Relaxed structures from a DFT study of amorphous Ti36Al54C10; melt-quenched

They can include metastable forms, forms that only their symmetry keeps from distorting, and reference structures, such as a clean host or a free molecule. Many lattices were held, and may come from another functional. Learned potentials proposed many of the starting structures, and made any amorphous part.

A cell of the glass (76 Al, 14 C and 50 Ti atoms), relaxed in PBEsol with its volume free:
140
Lattice="12.9221 0 0 0 12.9221 0 0 0 12.9221" pbc="T T T"
Ti 12.46 3.414 0.005
Al 12.031 0.442 0.207
Ti 11.316 7.002 0.326
Al 2.14 3.283 0.546
Ti 1.341 6.299 0.51
Ti 6.742 8.285 0.541
Al 4.208 7.248 0.646
Al 7.869 3.581 0.717
Al 3.149 11.367 0.765
C 6.21 10.391 0.939
Al 10.247 4.719 1.007
Al 0.113 8.892 0.993
Ti 1.604 0.709 1.085
Al 7.936 0.405 1.321
Al 10.807 9.934 1.555
Al 9.995 2.016 1.713
Al 4.074 4.615 1.668
Al 5.816 2.252 1.781
Ti 0.128 11.568 1.892
Ti 5.607 12.259 1.898
Al 6.847 5.753 1.986
Al 9.263 7.47 2.04
Ti 7.982 10.398 2.011
Al 2.341 8.866 2.124
Al 12.546 5.075 2.208
Ti 4.906 9.484 2.196
Al 12.526 1.87 2.519
Al 10.186 12.275 2.744
Al 3.587 1.531 2.819
Ti 1.678 3.441 3.334
Al 9.171 4.407 3.31
Ti 4.577 6.717 3.286
Al 3.488 11.44 3.324
C 8.243 6.223 3.368
Al 1.738 6.382 3.442
Al 11.78 7.47 3.423
Ti 7.654 2.209 3.64
Ti 7.166 8.011 3.559
Al 1.452 0.273 3.831
Al 9.445 9.342 3.938
Al 11.757 10.29 3.927
C 5.253 8.533 3.954
Al 7.699 12.34 3.957
Al 10.416 2.064 4.336
Al 1.241 10.457 4.332
Ti 4.406 3.865 4.354
Al 11.708 4.509 4.59
Ti 3.264 8.814 4.556
Al 5.329 0.416 4.682
Ti 6.983 5.105 4.687
Ti 5.792 10.379 4.848
Al 11.921 12.714 4.754
C 4.991 5.72 5.005
Ti 9.476 6.617 4.961
Al 0.157 2.133 5.322
Al 2.904 1.931 5.595
Al 0.836 7.823 5.611
Al 3.127 6.262 5.687
Ti 5.471 7.682 5.839
Ti 3.262 11.296 5.934
Ti 9.697 11.399 5.914
Ti 9.062 3.815 6.023
Al 8.082 8.773 6.03
Ti 11.189 8.794 5.965
Al 8.771 1.044 6.088
Al 6.311 2.599 6.092
Ti 1.31 4.355 6.226
C 4.276 9.426 6.184
C 5.252 11.945 6.199
Al 11.726 6.153 6.568
Al 1.377 0.066 6.733
Al 7.133 11.917 6.843
Al 5.266 5.135 6.889
Al 11.463 3.34 7.116
Al 7.797 6.181 7.079
C 9.658 9.645 7.092
Al 0.604 10.249 7.06
C 8.096 2.481 7.308
Al 11.398 0.374 7.355
Ti 2.89 8.532 7.473
Ti 4.624 0.319 7.638
Ti 5.224 10.298 7.701
Ti 3.791 3.137 7.875
Ti 9.836 7.721 7.859
Ti 0.626 2.222 8.198
C 1.894 3.991 8.212
Ti 7.143 3.898 8.351
Ti 3.12 5.708 8.439
Ti 12.746 7.883 8.401
Ti 8.037 9.812 8.417
Al 7.076 1.207 8.529
Al 2.755 11.388 8.479
Al 9.183 12.392 8.465
Al 0.309 5.142 8.639
Al 5.947 7.622 8.559
Ti 11.096 10.357 8.568
Al 10.024 5.169 8.684
Ti 9.514 2.403 8.928
C 3.928 7.72 9.088
Al 0.306 12.383 9.159
Al 2.652 1.015 9.379
C 8.601 4.147 9.73
Al 6.274 11.651 9.763
Al 3.73 9.538 9.948
Ti 0.955 9.909 9.889
Al 5.037 1.871 9.983
Al 5.155 4.69 10.022
Ti 7.786 6.105 10.012
C 11.947 9.058 10
Al 11.848 3.196 10.123
Al 2.115 7.394 10.116
Ti 1.822 3.597 10.337
Ti 10.327 7.776 10.451
Al 11.011 12.795 10.467
Al 9.268 10.706 10.571
Al 7.248 8.736 10.815
Al 8.241 0.463 10.905
Ti 7.352 3.11 10.996
Ti 4.756 7.312 10.968
Ti 3.813 11.969 10.957
Al 0.563 1.383 11.138
Al 12.489 5.494 11.214
Ti 9.817 4.551 11.341
Al 12.899 8.007 11.427
Ti 11.728 10.294 11.769
Al 10.071 1.995 11.943
Ti 3.25 5.226 11.864
Al 3.163 1.365 11.971
Al 1.13 11.739 11.997
C 2.81 7.178 12.091
C 1.251 4.598 12.174
Al 5.839 0.685 12.268
Ti 2.34 9.155 12.312
Al 4.993 9.915 12.265
Ti 7.246 11.278 12.336
Al 4.998 3.232 12.416
Ti 6.251 5.529 12.368
Al 8.713 6.611 12.514
Al 9.248 9.212 12.658
Ti 9.826 12.016 12.914

A cell of the glass (76 Al, 14 C and 50 Ti atoms), relaxed in PBEsol with its volume free:
140
Lattice="12.8871 0 0 0 12.8871 0 0 0 12.8871" pbc="T T T"
Ti 7.133 2.339 0.079
Al 9.294 8.23 0.058
Ti 0.303 10.141 0.057
Al 1.327 7.598 0.302
Al 4.378 2.684 0.44
Ti 6.766 8.16 0.489
Al 1.517 0.439 0.716
Al 9.856 2.628 0.678
Ti 3.115 5.404 0.667
Ti 5.19 10.41 0.946
Ti 8.616 5.396 1.142
Ti 11.602 7.323 1.108
Al 10.493 10.258 1.203
Ti 4.366 12.835 1.187
Al 1.307 3.334 1.3
Al 7.097 12.647 1.439
Al 3.541 8.286 1.461
Al 5.306 6.347 1.804
Ti 2.313 10.806 1.788
Al 12.145 1.684 1.91
Ti 11.523 4.402 1.864
Ti 9.785 0.054 2.015
Al 12.485 11.83 2.036
Al 7.832 10.15 2.119
C 10.377 6.054 2.311
Ti 5.63 3.911 2.444
Al 0.975 5.752 2.482
Al 3.066 1.766 2.56
Al 8.006 2.772 2.556
C 4.125 11.287 2.641
Ti 9.396 7.803 2.752
Al 1.139 8.41 2.786
Al 5.713 8.618 3.006
Al 5.661 1.317 3.149
Al 2.992 4.293 3.33
Al 11.689 9.344 3.408
Ti 5.926 11.41 3.645
Ti 9.303 4.845 3.731
Ti 7.116 6.319 3.699
Al 10.161 2.247 3.933
Ti 3.47 6.787 3.854
Ti 11.748 6.805 3.905
Al 9.721 11.038 3.942
Ti 0.962 2.613 4.004
Ti 3.408 9.714 3.986
Al 7.948 0.42 4.062
Al 0.951 11.131 4.108
Al 11.918 0.318 4.188
Ti 3.454 12.519 4.185
Al 11.718 4.304 4.636
Al 7.753 8.993 4.61
Al 5.265 4.754 4.899
Al 3.866 2.38 5.001
Ti 7.209 2.868 5.317
Al 9.323 6.865 5.292
Ti 1.155 5.624 5.364
Ti 0.691 8.846 5.357
Al 5.534 7.572 5.493
Al 1.253 0.46 5.584
C 0.334 3.599 5.65
Al 5.635 0.387 5.654
Ti 9.801 0.258 5.964
C 9.888 11.128 5.954
Al 7.671 11.235 5.994
Ti 10.321 9.104 6.054
Al 5.078 10.323 6.089
Al 3.064 8.233 6.337
Al 2.371 10.988 6.283
Al 9.7 3.54 6.412
Al 7.359 5.462 6.377
Ti 12.006 11.311 6.369
Ti 12.139 1.851 6.454
Al 3.491 5.525 6.54
Al 12.249 7.202 6.694
Ti 1.952 3.135 6.862
C 12.272 9.253 6.863
Al 3.336 0.489 7.084
Ti 7.65 8.246 7.22
Ti 12.365 4.586 7.32
Al 7.42 0.879 7.437
Ti 5.103 2.609 7.431
C 1.204 1.394 7.56
C 1.719 5.065 7.589
C 11.432 0.201 7.815
C 11.079 3.071 7.849
Al 9.985 6.823 7.914
C 9.505 8.861 8.003
Al 1.07 9.587 8
Al 9.499 10.941 7.956
Al 5.087 7.003 8.07
Ti 0.624 12.476 8.217
Ti 9.787 1.483 8.329
Al 7.565 3.547 8.303
Ti 1.768 6.924 8.377
Al 6.415 10.387 8.465
Ti 11.41 9.105 8.775
Al 3.894 9.29 8.791
Al 3.486 4.375 8.895
Al 7.815 6.192 9.016
Al 5.232 0.318 9.147
Ti 12.453 1.935 9.117
Ti 2.559 1.804 9.222
Ti 10.286 4.339 9.323
Al 12.201 6.357 9.306
Al 2.872 11.752 9.488
Ti 0.96 4.32 9.628
Ti 11.065 12.297 9.779
Ti 8.673 8.988 9.918
Al 8.092 11.905 9.97
Al 7.67 1.635 10.124
Al 5.607 5.373 10.116
Ti 6.06 8.225 10.255
Al 0.403 10.708 10.302
C 1.111 2.439 10.565
Ti 5.311 2.77 10.626
Ti 5.069 10.86 10.832
Ti 0.868 0.339 10.942
Al 10.167 2.201 10.904
Al 2.38 6.25 10.932
Al 10.472 7.126 10.918
Al 0.301 8.173 10.883
C 11.735 0.952 11.026
Al 8.081 4.093 11.108
Al 3.639 0.756 11.442
Al 10.814 9.89 11.441
Al 2.605 3.457 11.54
Ti 2.98 8.945 11.488
Al 7.776 6.603 11.586
Al 6.207 0.12 11.843
Ti 12.559 2.595 12.021
C 6.246 9.668 12.031
Al 10.675 4.722 12.077
Al 4.678 6.942 12.116
C 4.996 8.994 12.068
Al 2.684 11.419 12.209
Al 8.912 0.266 12.328
Ti 7.985 10.59 12.337
Al 0.309 5.287 12.568
Al 11.538 12.577 12.611
Ti 5.969 4.73 12.689

A cell of the glass (76 Al, 14 C and 50 Ti atoms), relaxed in PBEsol with its volume free:
140
Lattice="12.8869 0 0 0 12.8869 0 0 0 12.8869" pbc="T T T"
Al 7.574 3.05 0.129
Ti 12.445 5.489 0.208
Ti 11.52 9.607 0.175
Al 7.241 5.691 0.307
C 11.762 7.523 0.26
Al 7.979 12.824 0.294
Al 3.28 1.571 0.62
C 0.663 9.91 0.641
Al 5.339 10.551 0.564
Ti 0.769 2.79 0.704
Ti 8.348 9.814 0.83
Al 6.163 8.124 0.867
Ti 9.935 1.924 0.973
Al 5.028 3.812 1.033
Al 9.715 4.718 1.112
Ti 5.871 1.249 1.188
Ti 0.647 7.947 1.295
Ti 2.604 10.176 1.276
Al 2.565 5.152 1.437
Al 12.002 0.364 1.534
Al 3.399 7.659 1.461
Al 1.72 12.763 1.826
Al 11.131 6.782 2.145
Al 8.317 7.109 2.261
Al 9.814 11.821 2.251
Al 4.279 12.178 2.368
Al 6.861 11.642 2.517
Al 11.876 3.364 2.623
Ti 0.068 10.608 2.649
Ti 5.515 6.23 2.691
Al 10.513 9.241 2.721
Al 8.134 1.015 2.758
C 6.812 8.272 2.755
Al 6.633 3.141 2.943
Al 0.481 5.796 2.991
Ti 4.995 9.232 3.11
Ti 3.257 1.531 3.549
Al 9.501 3.443 3.626
Al 8.096 9.601 3.632
Ti 10.539 1.057 3.749
Al 1.57 3.63 3.709
Al 2.108 8.978 3.668
Ti 0.407 1.07 3.824
Al 4.254 4.006 3.764
Al 7.677 5.159 4.06
Ti 2.91 6.418 4.102
Ti 5.841 0.785 4.179
Ti 12.401 7.919 4.235
C 4.8 7.356 4.301
C 11.73 9.88 4.26
Ti 2.494 11.639 4.267
Al 9.662 7.14 4.572
Al 11.361 5.273 4.736
Ti 6.936 7.551 4.773
Al 11.348 11.752 4.825
C 2.032 0.609 4.962
C 4.635 2.308 5.005
Ti 8.568 11.861 4.962
Al 5.001 11.172 5.177
C 11.923 0.746 5.307
Al 8.327 1.508 5.314
Al 0.434 10.187 5.545
Ti 11.834 2.838 5.613
Al 5.206 5.779 5.557
Ti 10.188 9.474 5.684
Ti 4.298 8.633 5.833
Ti 6.324 3.079 5.917
Al 1.549 2.294 5.96
Ti 0.88 5.256 5.969
Al 3.794 0.647 6.155
Al 1.614 7.988 6.305
Al 7.124 9.716 6.281
Ti 3.568 3.754 6.411
C 10.057 11.415 6.38
Ti 0.674 12.758 6.395
Al 6.592 12.729 6.611
Al 7.652 5.386 6.656
Ti 10.473 0.54 6.808
Al 9.337 3.303 6.819
Al 11.864 7.383 6.808
Al 8.801 7.581 7.102
Ti 2.623 10.76 7.188
Al 3.349 6.397 7.36
Al 11.522 4.784 7.477
C 2.056 4.87 7.642
Ti 5.962 7.484 7.667
Ti 11.7 11.187 7.719
Ti 8.626 11.351 7.925
Al 5.562 4.741 8.061
Al 5.226 10.194 8.059
Ti 0.862 3.283 8.273
Al 8.198 1.115 8.364
Al 5.052 2.293 8.383
Ti 2.548 1.052 8.571
Al 10.474 9.048 8.566
Al 0.425 9.085 8.597
Al 12.589 0.941 8.706
Ti 0.909 6.3 8.809
Ti 2.983 8.543 9.032
Al 7.683 9.013 9.035
Al 7.948 3.572 9.126
Ti 5.727 12.69 9.146
Ti 10.689 2.786 9.17
Ti 3.2 4.353 9.339
Al 7.482 6.112 9.323
Al 1.062 11.708 9.289
Al 10.384 12.739 9.559
Al 3.538 11.34 9.843
Al 4.741 6.775 9.994
C 2.286 2.674 10.088
Al 11.456 5.313 10.074
Al 9.569 7.248 10.186
C 1.211 7.957 10.16
Al 11.893 10.561 10.523
Al 8.013 12.226 10.517
Al 6.584 1.827 10.74
Ti 3.999 1.341 10.759
Al 6.252 10.263 10.81
Al 0.711 3.9 10.887
Ti 5.912 4.436 10.987
Ti 12.175 7.742 11.031
Ti 9.329 9.79 10.999
C 3.944 5.288 11.081
Ti 1.51 1.102 11.216
Al 9.244 1.789 11.218
Ti 8.955 4.829 11.313
Ti 7.063 7.74 11.354
Ti 2.139 6.392 11.527
Ti 1.457 9.612 11.48
Al 11.838 1.069 11.673
Al 4.076 8.826 11.729
Al 5.703 12.562 11.866
Al 11.182 3.476 11.983
Ti 3.097 3.673 12.011
Al 3.124 12.016 12.379
Al 10.274 11.99 12.424
C 1.409 4.659 12.656
Al 4.733 6.192 12.675
Al 0.364 11.734 12.672
Ti 9.673 7.365 12.822
